Relaxed surfaces of MgZnSeTe (Pca21)

Miller indices refer to the conventional cell with roughly a = 7.4 Å, b = 8.6 Å, c = 7.0 Å. A slab's termination, or an adsorbate's site, needn't be the most stable one. Unless it was free, the lattice is the bulk crystal's, which may come from another functional.

A (010) slab (8 Mg, 8 Se, 8 Te and 8 Zn atoms), relaxed in r2SCAN:
32
Lattice="7.0108 0 0 0 7.401 0 0 0 29.2004" pbc="T T F"
Te 2.582 0.551 6.953
Te 6.087 3.15 6.953
Zn 0.172 0.967 7.721
Zn 3.677 2.734 7.721
Se 2.656 4.277 9.3
Mg 0.038 4.372 9.258
Mg 3.544 6.73 9.258
Se 6.161 6.825 9.3
Se 2.644 0.581 11.367
Mg 0.051 0.696 11.377
Mg 3.557 3.005 11.377
Se 6.15 3.12 11.367
Zn 6.863 4.235 13.453
Zn 3.357 6.866 13.453
Te 2.493 4.367 13.56
Te 5.999 6.735 13.56
Te 2.493 0.666 15.64
Te 5.999 3.034 15.64
Zn 6.863 0.535 15.748
Zn 3.357 3.166 15.748
Se 2.644 4.281 17.833
Mg 0.051 4.396 17.824
Mg 3.557 6.705 17.824
Se 6.15 6.82 17.833
Se 2.656 0.576 19.901
Mg 0.038 0.671 19.942
Mg 3.544 3.029 19.942
Se 6.161 3.124 19.901
Zn 0.172 4.667 21.48
Zn 3.677 6.434 21.48
Te 2.582 4.251 22.247
Te 6.087 6.85 22.247

A (110) slab (8 Mg, 8 Se, 8 Te and 8 Zn atoms), relaxed in r2SCAN with the first 13 atoms held:
32
Lattice="7.0108 0 0 0 11.2744 0 0 0 24.6778" pbc="T T F"
Mg 0.101 8.495 10.163
Mg 3.606 6.08 10.392
Se 6.191 6.107 10.53
Zn 6.918 1.162 11.42
Te 2.55 1.279 11.473
Mg 3.606 9.997 11.889
Se 6.191 10.129 11.935
Zn 6.918 5.279 12.743
Te 2.55 5.315 12.866
Te 6.056 2.844 13.272
Zn 3.412 2.88 13.395
Se 2.686 9.304 14.203
Mg 0.101 9.436 14.249
Te 2.66 0.529 7.135
Te 6.147 9.064 7.588
Zn 0.251 0.065 7.826
Zn 3.77 9.773 8.233
Se 2.802 4.523 8.537
Te 6.038 2.006 9.064
Zn 3.329 2.214 9.069
Mg 0.447 4.349 9.224
Se 2.705 8.488 10.022
Te 6.052 6.863 14.677
Zn 3.371 6.97 14.807
Mg 3.917 11.112 15.503
Se 2.675 2.063 15.632
Mg 0.038 1.951 15.795
Se 6.27 10.85 16.184
Zn 0.244 5.515 16.575
Mg 3.906 3.966 16.828
Te 2.588 6.325 17.215
Se 6.262 3.617 17.57

A (120) slab (12 Mg, 12 Se, 12 Te and 12 Zn atoms), relaxed in r2SCAN:
48
Lattice="7.0108 0 0 0 17.0715 0 0 0 23.095" pbc="T T F"
Te 2.622 2.188 6.995
Te 2.632 14.979 6.998
Se 2.724 6.424 7.075
Se 2.729 10.688 7.138
Zn 0.245 2.101 7.805
Mg 0.409 6.519 7.9
Zn 0.282 14.87 7.873
Mg 0.409 10.73 7.951
Zn 3.249 4.391 8.292
Mg 3.506 8.546 8.258
Zn 3.235 0.047 8.389
Mg 3.495 12.738 8.422
Te 5.961 4.252 8.454
Se 6.125 8.616 8.528
Te 5.972 17.027 8.469
Se 6.146 12.853 8.581
Se 2.58 17.065 10.819
Te 2.464 4.332 10.861
Te 2.478 8.609 10.918
Zn 6.831 8.562 10.933
Se 2.593 12.822 10.89
Zn 6.822 4.204 10.97
Mg 0.005 12.971 11.043
Mg 7.008 0.05 11.097
Mg 3.502 14.964 11.998
Mg 3.511 2.043 12.052
Zn 3.316 10.81 12.125
Se 6.099 2.192 12.205
Te 5.983 6.405 12.177
Zn 3.326 6.452 12.162
Te 5.969 10.682 12.233
Se 6.085 15.021 12.276
Se 2.64 2.161 14.514
Se 2.62 6.398 14.567
Te 2.455 10.762 14.641
Te 2.467 15.059 14.626
Mg 7 2.276 14.673
Zn 6.74 14.967 14.706
Mg 0.001 6.468 14.837
Zn 6.754 10.623 14.803
Mg 3.915 4.284 15.144
Zn 3.787 0.144 15.222
Mg 3.914 8.495 15.195
Zn 3.75 12.913 15.29
Se 6.234 4.326 15.957
Se 6.229 8.59 16.02
Te 6.137 0.035 16.097
Te 6.127 12.826 16.1

A (100) slab (8 Mg, 8 Se, 8 Te and 8 Zn atoms), relaxed in r2SCAN:
32
Lattice="7.0108 0 0 0 8.5051 0 0 0 26.8341" pbc="T T F"
Te 6.124 3.202 6.942
Se 6.286 7.451 7.154
Mg 3.907 7.497 7.757
Zn 3.801 3.122 7.903
Zn 6.764 5.359 8.285
Mg 7.009 1.021 8.458
Se 2.656 1.072 8.52
Te 2.476 5.273 8.509
Se 6.136 1.063 10.937
Te 6.007 5.312 10.859
Mg 3.547 1.001 10.963
Zn 3.371 5.372 11.032
Zn 6.838 3.136 12.077
Se 2.622 7.436 12.18
Mg 0.028 7.516 12.23
Te 2.472 3.214 12.254
Te 5.977 3.214 14.58
Mg 3.533 7.516 14.604
Se 6.128 7.436 14.654
Zn 3.332 3.136 14.757
Zn 6.877 5.372 15.802
Mg 0.041 1.001 15.871
Se 2.63 1.063 15.897
Te 2.502 5.312 15.975
Se 6.161 1.072 18.314
Te 5.981 5.273 18.325
Mg 3.504 1.021 18.376
Zn 3.259 5.359 18.549
Zn 0.296 3.122 18.931
Mg 0.402 7.497 19.077
Se 2.781 7.451 19.68
Te 2.618 3.202 19.892
